Relaxed surfaces of AlP (P-3m1)

Miller indices refer to the conventional cell with roughly a = 4.0 Å, c = 6.2 Å. A slab's termination, or an adsorbate's site, needn't be the most stable one. Unless it was free, the lattice is the bulk crystal's, which may come from another functional.

A (0001) slab (4 Al and 4 P atoms), relaxed in r2SCAN+rVV10:
8
Lattice="3.9203 0 0 -1.9602 3.3951 0 0 0 23.4107" pbc="T T F"
P 0 2.263 6.954
Al 1.96 1.132 7.578
Al 0 2.263 9.467
P 1.96 1.132 10.089
P 0 2.263 13.322
Al 1.96 1.132 13.944
Al 0 2.263 15.832
P 1.96 1.132 16.457

A (0001) slab (6 Al and 6 P atoms), relaxed in r2SCAN+rVV10 with the first 4 atoms held:
12
Lattice="3.9203 0 0 -1.9602 3.3951 0 0 0 29.7648" pbc="T T F"
P 0 2.263 13.314
Al 1.96 1.132 13.933
Al 0 2.263 15.831
P 1.96 1.132 16.451
P 0 2.263 6.954
Al 1.96 1.132 7.578
Al 0 2.263 9.467
P 1.96 1.132 10.089
P 0 2.263 19.676
Al 1.96 1.132 20.298
Al 0 2.263 22.186
P 1.96 1.132 22.811
